Relaxed surfaces of PtMg5V12O36 (P-1)

Miller indices refer to the conventional cell with roughly a = 8.6 Å, b = 8.4 Å, c = 9.3 Å, alpha = 105.4°, beta = 106.0°, gamma = 75.3°. A slab's termination, or an adsorbate's site, needn't be the most stable one. Unless it was free, the lattice is the bulk crystal's, which may come from another functional.

A (001) slab (10 Mg, 72 O, 2 Pt and 24 V atoms), relaxed in r2SCAN with the first 48 atoms held:
108
Lattice="8.3231 0 0 2.0804 8.3009 0 0 0 33.5863" pbc="T T F"
V 0.878 0.672 13.448
V 7.178 3.513 13.411
V 5.026 6.21 13.461
O 8.545 2.354 13.806
O 5.87 2.538 13.774
O 3.743 5.196 13.81
O 6.482 5.178 13.849
O 4.409 7.905 13.818
O 10.02 7.965 13.803
Mg 6.11 0.499 14.631
Mg 3.997 3.167 14.618
Mg 1.884 5.836 14.605
O 4.252 1.138 15.427
O 1.512 1.156 15.388
O 7.772 3.98 15.43
O 5.666 6.73 15.418
O 8.378 6.67 15.433
O 2.124 3.796 15.463
V 2.968 0.124 15.776
V 0.816 2.822 15.825
V 7.116 5.662 15.788
O 7.212 1.341 16.102
O 4.994 3.976 16.212
O 2.812 6.601 16.229
O 2.826 0.034 17.418
O 0.751 2.729 17.484
O 7.035 5.611 17.479
V 7.019 1.239 17.767
V 4.9 3.894 17.863
V 2.734 6.612 17.874
O 5.619 0.426 17.973
O 3.63 2.868 18.224
O 6.394 2.911 18.246
O 2.097 8.257 18.201
O 4.198 5.541 18.256
O 1.421 5.585 18.32
Mg 3.83 0.86 18.978
Pt 7.994 6.334 19.029
Mg 1.755 3.508 19.08
O 6.244 7.084 19.738
O 1.955 1.5 19.834
O 7.513 1.457 19.812
O 3.467 7.127 19.802
O 5.568 4.412 19.857
O 8.289 3.941 20.085
V 0.685 0.473 20.196
V 4.931 6.057 20.184
V 6.889 3.129 20.291
O 7.314 5.889 7.263
O 1.033 2.926 7.402
O 5.028 8.254 7.472
V 7.157 5.787 8.818
V 0.772 2.815 8.949
V 3.075 0.112 9.027
O 7.625 2.037 9.206
O 5.729 4.858 9.153
O 8.428 4.555 9.321
O 6.774 7.532 9.347
O 2.361 1.731 9.399
O 3.99 7.301 9.743
Mg 6.248 3.158 10.064
Mg 4.155 5.386 10.251
O 2.096 5.854 10.496
O 4.302 3.418 10.791
Pt 2.384 7.809 10.775
O 1.561 3.382 10.878
O 3.98 0.801 11.03
O 7.731 6.1 11.061
O 6.805 0.145 11.264
V 3.089 2.324 11.3
V 9.149 4.96 11.27
V 7.353 7.806 11.456
O 7.262 3.597 11.748
O 1.101 1.006 11.764
O 5.128 6.212 11.824
O 9.303 5.077 12.941
O 3.05 2.433 12.956
O 7.154 7.831 13.115
O 4.815 1.629 20.617
O 8.932 7.045 20.609
O 2.763 4.334 20.673
O 0.575 0.379 21.845
O 4.829 6.038 21.827
O 6.691 3.029 21.952
V 4.8 1.568 22.289
V 2.674 4.31 22.329
V 8.912 7.055 22.309
O 6.172 0.413 22.651
O 3.499 0.592 22.715
O 4.081 3.211 22.726
O 1.376 3.322 22.745
O 2.025 5.992 22.661
O 7.639 6.068 22.744
Mg 1.566 1.128 23.391
Mg 7.768 3.825 23.411
Mg 5.717 6.656 23.465
O 3.391 4.876 24.231
O 5.454 2.043 24.272
O 8.267 1.996 24.345
O 4.097 7.597 24.339
O 9.573 7.572 24.274
O 6.186 4.786 24.366
V 6.917 0.991 24.713
V 4.83 3.762 24.679
V 2.758 6.562 24.691
O 4.621 3.637 26.231
O 6.788 0.892 26.276
O 2.629 6.431 26.251

A (1-10) slab (15 Mg, 108 O, 3 Pt and 36 V atoms), relaxed in r2SCAN:
162
Lattice="9.354 0 0 -4.9291 12.5522 0 0 0 29.042" pbc="T T F"
O 0.853 4.303 6.337
O 7.872 2.596 6.693
O 5.668 7.956 7.083
O -3.7 10.876 7.282
V -0.159 3.784 7.421
O -0.907 9.212 7.522
O -1.276 5.047 7.623
O 0.902 1.929 7.733
V 6.486 2.572 7.708
O 5.221 3.854 7.691
O 2.978 9.876 7.729
O 5.834 1.085 7.76
O 3.232 7.131 7.822
V 4.231 8.485 7.814
V -2.106 10.564 7.767
O -1.382 12.014 7.831
Mg -2.487 6.557 7.896
Mg 0.451 0.006 8.049
O 3.457 2.032 9.071
O 0.635 3.806 9.209
O 1.072 8.169 9.204
V -0.517 8.705 9.238
O 0.898 11.071 9.221
Mg 4.685 0.301 9.295
V 1.811 2.128 9.266
O 7.034 2.877 9.314
V 4.852 4.478 9.335
Pt 2.152 6.551 9.336
V 2.486 10.608 9.257
O 3.439 12.017 9.335
O 3.267 4.966 9.368
O -1.389 7.298 9.421
O 4.617 8.789 9.421
O -2.151 10.039 9.436
O 5.791 5.86 9.471
O 1.37 0.583 9.798
O 5.187 3.703 10.929
V 0.444 4.395 10.935
O 2.763 9.872 10.898
O 5.864 0.938 10.986
V 6.851 2.29 11.035
O 1.774 2.885 11.035
O -1.173 4.758 11.007
O 1.257 5.903 11.046
O -0.587 9.261 11.058
O -1.35 12.016 11.108
Mg 0.06 0.044 11.206
O 8.395 1.784 11.203
Mg -2.274 6.477 11.169
V -2.183 10.58 11.21
O -3.828 10.863 11.249
V 4.56 8.642 11.271
O -3.184 8.259 11.407
O 3.755 7.236 11.463
O 3.124 11.91 12.539
Mg 4.792 0.178 12.73
O 3.672 1.88 12.685
O 6.588 2.972 12.712
O 0.598 3.851 12.739
V 5.007 4.345 12.716
O 3.416 4.775 12.705
V 2.391 10.459 12.7
O 0.762 10.886 12.746
V 2.087 2.347 12.787
O 5.929 5.74 12.76
Mg 2.382 6.54 12.831
O 1.363 8.334 12.784
V -0.26 8.748 12.817
O 1.157 0.892 12.898
O -1.094 7.303 12.889
O 4.126 9.352 12.91
O -1.887 10.078 12.921
O 5.911 0.959 14.435
O 8.396 1.894 14.438
V 6.775 2.369 14.424
O 5.166 3.774 14.438
V 0.375 4.411 14.445
Pt 0.137 0.267 14.521
O 2.002 2.948 14.478
O -1.229 4.826 14.472
O 1.241 5.842 14.483
Mg -2.327 6.543 14.521
O 3.459 7.245 14.559
O 5.929 8.261 14.57
V 4.324 8.676 14.597
O -0.467 9.312 14.604
O 2.697 10.138 14.564
V -2.076 10.717 14.618
O -3.697 11.193 14.604
O -1.212 12.127 14.607
O 6.587 3.009 16.121
O 0.573 3.734 16.132
O 3.542 12.194 16.144
V 4.96 4.338 16.225
O 5.794 5.783 16.153
Mg 2.317 6.546 16.211
Mg 4.836 0.356 16.312
O 3.938 2.201 16.296
V 2.308 2.627 16.342
O 3.336 4.752 16.258
O -1.23 7.346 16.282
O 1.283 8.312 16.337
V -0.308 8.741 16.326
O 4.101 9.236 16.303
O -1.889 10.114 16.33
V 2.612 10.739 16.255
O 1.028 11.206 16.357
O 1.575 1.177 16.503
O -1.471 4.828 17.635
O 0.944 5.85 17.579
Mg 0.214 0.49 17.836
O -0.827 2.223 17.793
V 6.882 2.507 17.832
V 0.139 4.445 17.771
O -3.696 11.302 17.839
O 6.05 1.07 17.934
Mg -2.381 6.609 17.873
O 5.286 3.825 17.984
O 3.442 7.183 17.996
O 5.872 8.329 18.035
O 2.925 10.201 18.007
V -2.151 10.796 18.007
O 1.936 3.214 18.144
V 4.255 8.691 18.107
O -0.487 9.383 18.113
O -1.165 12.148 18.056
O 3.329 12.503 19.244
O 6.85 3.047 19.606
O 0.082 4.297 19.621
O 6.088 5.789 19.621
O -1.092 7.226 19.571
Mg 4.944 0.233 19.747
O 1.26 1.069 19.707
Pt 2.547 6.536 19.706
O 1.432 8.12 19.674
V -0.152 8.608 19.707
O -2.335 10.209 19.728
O 3.802 2.015 19.821
V 2.213 2.478 19.785
V 5.216 4.382 19.804
O 3.627 4.918 19.838
O 4.064 9.281 19.833
V 2.888 10.959 19.776
O 1.242 11.054 19.971
Mg -0.176 0.528 20.993
Mg -2.168 6.529 21.146
O 6.081 1.073 21.211
V 0.469 4.602 21.228
O 1.468 5.955 21.22
V 6.806 2.522 21.275
O 1.721 3.21 21.313
V -1.787 10.515 21.334
O 3.797 11.158 21.309
O -1.135 12.002 21.282
O 5.976 8.04 21.419
O -0.522 9.232 21.351
O 5.606 3.874 21.52
V 4.858 9.303 21.621
O 8.4 2.21 21.76
O -0.969 5.13 21.959
O -3.172 10.491 22.349
O 3.847 8.784 22.705

A (11-1) slab (10 Mg, 72 O, 2 Pt and 24 V atoms), relaxed in r2SCAN with the first 48 atoms held:
108
Lattice="10.8654 0 0 5.8371 9.0881 0 0 0 27.6029" pbc="T T F"
O 11.101 7.977 11.396
O 3.571 1.883 11.612
O 12.826 4.888 11.773
O 8.421 8.489 11.926
V 9.997 1.37 11.979
O 11.84 2.422 12.091
V 8.337 4.422 12.074
O 10.238 5.46 12.114
Mg 12.753 8.878 12.135
Mg 5.307 2.789 12.208
V 9.803 7.298 12.217
V 6.648 7.368 12.2
O 0.375 0.118 12.302
V 2.276 1.156 12.342
O 9.638 3.155 12.325
Mg 14.563 5.787 12.282
V 11.482 4.208 12.438
O 8.03 6.176 12.491
O 8.653 0.689 12.644
O 7.042 3.695 12.804
O 5.349 6.689 13.02
O 5.841 1.056 13.452
O 13.349 7.134 13.482
O 4.198 4.036 13.561
O 10.067 7.663 13.784
O 2.543 1.238 13.992
O 11.679 4.281 14.151
O 10.565 1.603 14.721
O 7.225 7.738 14.66
O 8.963 4.666 14.757
V 6.11 1.161 15.1
O 7.983 2.161 15.134
V 13.61 7.225 15.112
O 15.448 8.235 15.129
V 4.431 4.174 15.21
O 6.325 5.203 15.159
Mg 8.944 8.667 15.244
Mg 12.282 2.488 15.345
Pt 10.613 5.578 15.294
O 4.036 5.952 15.43
V 5.93 6.981 15.379
V 9.28 0.907 15.489
O 5.779 2.921 15.46
V 7.617 3.931 15.476
O 13.244 8.994 15.454
O 12.264 6.49 15.832
O 4.825 0.464 15.868
O 3.137 3.418 15.929
O 12.165 4.617 6.988
O 2.601 1.408 7.272
O 10.203 7.455 7.306
O 7.456 2.092 8.51
V 12.192 4.625 8.561
O 5.931 5.077 8.617
O 15.009 8.267 8.58
V 2.987 1.629 8.781
O 4.869 2.646 8.835
O 14.227 5.726 8.812
V 10.518 7.629 8.837
O 12.398 8.687 8.891
Pt 10.787 0.166 9.102
O 4.335 0.379 9.122
O 2.67 3.448 9.101
O 10.756 3.862 9.081
O 11.923 6.386 9.116
V 6.151 1.354 9.244
Mg 9.077 2.942 9.216
V 4.542 4.413 9.269
V 13.71 7.41 9.276
Mg 7.479 5.963 9.456
O 9.174 6.896 9.647
O 1.623 0.959 9.667
O 9.741 1.329 10.256
O 8.092 4.298 10.406
O 6.332 7.12 10.605
O 6.415 1.519 10.894
O 4.749 4.499 10.94
O 13.955 7.504 10.92
O 9.562 6.893 16.425
O 1.999 0.821 16.603
O 11.243 3.454 16.827
O 6.165 7.113 17.044
O 9.537 1.029 17.15
O 7.875 4.017 17.129
O 5.035 4.49 17.812
Mg 6.718 5.431 18.029
O 14.275 7.451 18.085
Mg 15.936 8.436 18.122
Mg 8.541 2.429 18.25
V 9.764 6.937 18.157
V 2.224 0.859 18.274
O 6.869 1.475 18.307
O 4.113 1.898 18.347
V 11.466 3.816 18.411
O 11.562 7.98 18.363
O 13.203 4.881 18.476
O 10.977 5.681 18.553
O 9.308 8.672 18.621
V 3.789 3.694 18.725
O 8.376 6.225 18.755
V 12.89 6.723 18.802
O 0.86 0.124 18.905
V 5.443 0.69 18.85
O 1.887 2.567 18.866
O 10.092 3.212 19.165
O 4.214 3.886 20.226
O 5.498 0.724 20.421
O 13.073 6.871 20.356
